Relaxed crystal structures

CaMg2Bi2 (P-3m1), relaxed in r2SCAN:
{"group": "P-3m1", "cell": {"a": 4.754, "c": 7.696}, "sites": [["Ca", "1a", 0, 0, 0], ["Mg", "2d", "1/3", "2/3", 0.3717], ["Bi", "2d", "1/3", "2/3", 0.758]]}

BaMg2P2 (P-3m1), relaxed in r2SCAN:
{"group": "P-3m1", "cell": {"a": 4.368, "c": 7.606}, "sites": [["Ba", "1a", 0, 0, 0], ["Mg", "2d", "1/3", "2/3", 0.3775], ["P", "2d", "1/3", "2/3", 0.7225]]}

BaMg2Si2 (I4/mmm), relaxed in r2SCAN:
{"group": "I4/mmm", "cell": {"a": 4.652, "c": 11.029}, "sites": [["Ba", "2a", 0, 0, 0], ["Mg", "4d", 0, 0.5, 0.25], ["Si", "4e", 0, 0, 0.3878]]}

CeMg2Si2 (P4/mmm), relaxed in r2SCAN:
{"group": "P4/mmm", "cell": {"a": 4.241, "c": 5.828}, "sites": [["Ce", "1a", 0, 0, 0], ["Mg", "2e", 0, 0.5, 0.5], ["Si", "2h", 0.5, 0.5, 0.1972]]}

CaMg2Si2 (P4/mmm), no spin, relaxed in r2SCAN:
{"group": "P4/mmm", "cell": {"a": 4.276, "c": 5.823}, "sites": [["Ca", "1a", 0, 0, 0], ["Mg", "2e", 0, 0.5, 0.5], ["Si", "2h", 0.5, 0.5, 0.1965]]}

LaMg2Si2 (P4/mmm), relaxed in r2SCAN:
{"group": "P4/mmm", "cell": {"a": 4.319, "c": 5.82}, "sites": [["La", "1a", 0, 0, 0], ["Mg", "2e", 0, 0.5, 0.5], ["Si", "2h", 0.5, 0.5, 0.1988]]}

YMg2Si2 (P4/mmm), relaxed in r2SCAN:
{"group": "P4/mmm", "cell": {"a": 4.175, "c": 5.778}, "sites": [["Y", "1a", 0, 0, 0], ["Mg", "2e", 0, 0.5, 0.5], ["Si", "2h", 0.5, 0.5, 0.1971]]}

Mg2ZrC2 (P-3m1), relaxed in r2SCAN:
{"group": "P-3m1", "cell": {"a": 3.535, "c": 6.104}, "sites": [["Zr", "1a", 0, 0, 0], ["Mg", "2d", "1/3", "2/3", 0.3525], ["C", "2d", "1/3", "2/3", 0.779]]}

Mg2C (Fm-3m), no spin, relaxed in r2SCAN:
{"group": "Fm-3m", "cell": {"a": 5.422}, "sites": [["C", "4a", 0, 0, 0], ["Mg", "8c", 0.25, 0.25, 0.25]]}

CeMg2C2 (P-3m1), relaxed in r2SCAN:
{"group": "P-3m1", "cell": {"a": 3.756, "c": 6.138}, "sites": [["Ce", "1a", 0, 0, 0], ["Mg", "2d", "1/3", "2/3", 0.3646], ["C", "2d", "1/3", "2/3", 0.7634]]}

Mg2Zr2C (P-3m1), relaxed in r2SCAN:
{"group": "P-3m1", "cell": {"a": 3.324, "c": 10.425}, "sites": [["C", "1a", 0, 0, 0], ["Zr", "2d", "1/3", "2/3", 0.1199], ["Mg", "2d", "1/3", "2/3", 0.6248]]}

Mg2Nb2C (P-3m1), relaxed in r2SCAN:
{"group": "P-3m1", "cell": {"a": 3.149, "c": 10.032}, "sites": [["C", "1a", 0, 0, 0], ["Nb", "2d", "1/3", "2/3", 0.1204], ["Mg", "2d", "1/3", "2/3", 0.6322]]}

Mg2Ti2C (P-3m1), no spin, relaxed in r2SCAN:
{"group": "P-3m1", "cell": {"a": 3.108, "c": 9.986}, "sites": [["C", "1a", 0, 0, 0], ["Ti", "2d", "1/3", "2/3", 0.1118], ["Mg", "2d", "1/3", "2/3", 0.6334]]}

Mg2Ti2C (R-3m), no spin, relaxed in r2SCAN:
{"group": "R-3m", "cell": {"a": 3.113, "c": 29.855}, "sites": [["C", "3a", 0, 0, 0], ["Ti", "6c", 0, 0, 0.2963], ["Mg", "6c", 0, 0, 0.1222]]}

Mg2Ti2C (P-3m1), relaxed in r2SCAN:
{"group": "P-3m1", "cell": {"a": 3.107, "c": 9.988}, "sites": [["C", "1a", 0, 0, 0], ["Ti", "2d", "1/3", "2/3", 0.1118], ["Mg", "2d", "1/3", "2/3", 0.6334]]}
